Relaxed crystal structures

Fe3AlO6 (Pna21), relaxed in HSE06:
{"group": "Pna2_1", "cell": {"a": 4.983, "b": 8.646, "c": 9.431}, "sites": [["Fe", "4a", 0.6755, 0.0277, 0.7897], ["Fe", "4a", 0.1942, 0.1493, 0.5781], ["Fe", "4a", 0.1803, 0.1503, -0.001], ["Al", "4a", 0.8157, 0.1644, 0.3063], ["O", "4a", 0.9867, 0.322, 0.4163], ["O", "4a", 0.5077, 0.4817, 0.4235], ["O", "4a", 0.664, 0.006, 0.1994], ["O", "4a", 0.1466, 0.1697, 0.1992], ["O", "4a", 0.8418, 0.167, 0.6659], ["O", "4a", 0.5257, 0.1681, 0.9352]]}

Fe3AlO6 (Ima2), relaxed in r2SCAN:
{"group": "Ima2", "cell": {"a": 5.806, "b": 24.748, "c": 5.81}, "sites": [["Fe", "4a", 0, 0, 0.2194], ["Fe", "4b", 0.25, 0.0804, 0.5032], ["Fe", "4b", 0.75, 0.2508, 0.0002], ["Fe", "4b", 0.75, 0.0459, 0.7385], ["Fe", "4b", 0.75, 0.1221, 0.2539], ["Fe", "4b", 0.25, 0.2079, 0.25], ["Al", "8c", 0.0063, 0.164, 0.7597], ["O", "4b", 0.75, -0.0021, 0.4849], ["O", "4b", 0.75, 0.0065, 0.0054], ["O", "8c", 0.4958, 0.0915, 0.731], ["O", "8c", 0.495, 0.0806, 0.2677], ["O", "4b", 0.75, 0.1711, 0.5295], ["O", "4b", 0.75, 0.1694, 0.9737], ["O", "4b", 0.25, 0.1682, 0.5305], ["O", "4b", 0.25, 0.1729, 0.9672], ["O", "8c", 0.5134, 0.2534, 0.2507]]}

Fe3RhO6 (Pna21), relaxed in r2SCAN:
{"group": "Pna2_1", "cell": {"a": 5.141, "b": 8.809, "c": 9.432}, "sites": [["Fe", "4a", 0.6705, 0.0347, 0.7897], ["Fe", "4a", 0.1866, 0.155, 0.5815], ["Fe", "4a", 0.177, 0.1539, 0.9961], ["Rh", "4a", 0.8254, 0.1595, 0.3084], ["O", "4a", 0.9903, 0.3229, 0.4281], ["O", "4a", 0.5266, 0.4906, 0.4299], ["O", "4a", 0.6525, 0.9917, 0.1957], ["O", "4a", 0.1651, 0.1615, 0.199], ["O", "4a", 0.8448, 0.1668, 0.6697], ["O", "4a", 0.5163, 0.1692, 0.937]]}

CoFe3O6 (Pna21), relaxed in r2SCAN:
{"group": "Pna2_1", "cell": {"a": 4.996, "b": 8.604, "c": 9.382}, "sites": [["Fe", "4a", 0.6651, 0.0256, 0.7897], ["Fe", "4a", 0.1837, 0.1518, 0.5794], ["Fe", "4a", 0.1761, 0.1511, -0.0016], ["Co", "4a", 0.8264, 0.1656, 0.3067], ["O", "4a", 0.9926, 0.3226, 0.4188], ["O", "4a", 0.5142, 0.4821, 0.4235], ["O", "4a", 0.668, 0.0039, 0.1966], ["O", "4a", 0.1549, 0.1699, 0.2011], ["O", "4a", 0.8347, 0.1653, 0.6679], ["O", "4a", 0.5197, 0.1674, 0.9359]]}

Fe3AlO6 (Pc), relaxed in r2SCAN:
{"group": "Pc", "cell": {"a": 9.369, "b": 8.703, "c": 4.994, "beta": 89.85}, "sites": [["Fe", "2a", 0.79, 0.7926, 0.68], ["Fe", "2a", 0.2849, 0.7171, 0.3238], ["Fe", "2a", 0.5664, 0.9025, 0.1991], ["Fe", "2a", 0.0754, 0.6037, 0.8054], ["Fe", "2a", 0.7997, 0.5912, 0.1988], ["Fe", "2a", 0.4921, 0.6038, 0.8147], ["Al", "2a", 0.2951, 0.9158, 0.8173], ["Al", "2a", -0.0048, 0.9073, 0.1694], ["O", "2a", 0.4073, 0.0683, 0.9909], ["O", "2a", 0.9183, 0.4218, 0.0348], ["O", "2a", 0.4159, 0.2311, 0.5063], ["O", "2a", 0.9261, 0.2537, 0.4957], ["O", "2a", 0.1939, 0.7569, 0.661], ["O", "2a", 0.6875, 0.7545, 0.3621], ["O", "2a", 0.1852, 0.9192, 0.1457], ["O", "2a", 0.689, 0.589, 0.8576], ["O", "2a", 0.6615, 0.92, 0.8539], ["O", "2a", 0.1624, 0.5807, 0.1568], ["O", "2a", 0.9345, 0.9268, 0.4999], ["O", "2a", 0.4267, 0.5823, 0.4639]]}

Fe3ScO6 (Pna21), relaxed in r2SCAN:
{"group": "Pna2_1", "cell": {"a": 5.144, "b": 8.929, "c": 9.627}, "sites": [["Fe", "4a", 0.6873, 0.0318, 0.794], ["Fe", "4a", 0.8126, 0.1572, 0.3109], ["Fe", "4a", 0.1826, 0.1587, 1.0018], ["Sc", "4a", 0.1937, 0.1471, 0.58], ["O", "4a", 0.9912, 0.3146, 0.4275], ["O", "4a", 0.5109, 0.4976, 0.4284], ["O", "4a", 0.6428, 0.0045, 0.206], ["O", "4a", 0.1513, 0.157, 0.1983], ["O", "4a", 0.8425, 0.1682, 0.6753], ["O", "4a", 0.5207, 0.1644, 0.9411]]}

Fe3ScO6 (Pna21), relaxed in r2SCAN:
{"group": "Pna2_1", "cell": {"a": 5.159, "b": 8.995, "c": 9.493}, "sites": [["Fe", "4a", 0.6868, 0.0408, 0.7897], ["Fe", "4a", 0.2011, 0.1555, 0.5807], ["Fe", "4a", 0.1777, 0.1543, 0.9958], ["Sc", "4a", 0.8082, 0.1544, 0.3084], ["O", "4a", 0.9847, 0.3209, 0.4334], ["O", "4a", 0.5303, 0.494, 0.4331], ["O", "4a", 0.6391, 0.9852, 0.1995], ["O", "4a", 0.1623, 0.157, 0.1949], ["O", "4a", 0.8595, 0.1699, 0.6714], ["O", "4a", 0.518, 0.1714, 0.937]]}

CoFe3O6 (R-3), relaxed in r2SCAN:
{"group": "R-3", "cell": {"a": 4.959, "c": 27.122}, "sites": [["Fe", "6c", 0, 0, 0.0688], ["Fe", "6c", 0, 0, 0.1777], ["Fe", "6c", 0, 0, 0.4277], ["Co", "6c", 0, 0, 0.3293], ["O", "18f", 0.6945, 0.0014, 0.1241], ["O", "18f", 0.3009, -0.0115, 0.372]]}

CoFe3O6 (R32), relaxed in r2SCAN:
{"group": "R32", "cell": {"a": 4.959, "c": 54.22}, "sites": [["Fe", "6c", 0, 0, 0.0974], ["Fe", "6c", 0, 0, 0.1509], ["Fe", "6c", 0, 0, 0.2255], ["Fe", "6c", 0, 0, 0.2804], ["Fe", "6c", 0, 0, 0.4003], ["Fe", "6c", 0, 0, 0.4731], ["Co", "6c", 0, 0, 0.0225], ["Co", "6c", 0, 0, 0.3498], ["O", "9d", 0.3034, 0, 0], ["O", "18f", 0.6916, -0.0001, 0.124], ["O", "18f", 0.3075, 0.0005, 0.252], ["O", "18f", 0.7028, 0.0109, 0.3721], ["O", "9e", 0.308, 0, 0.5]]}
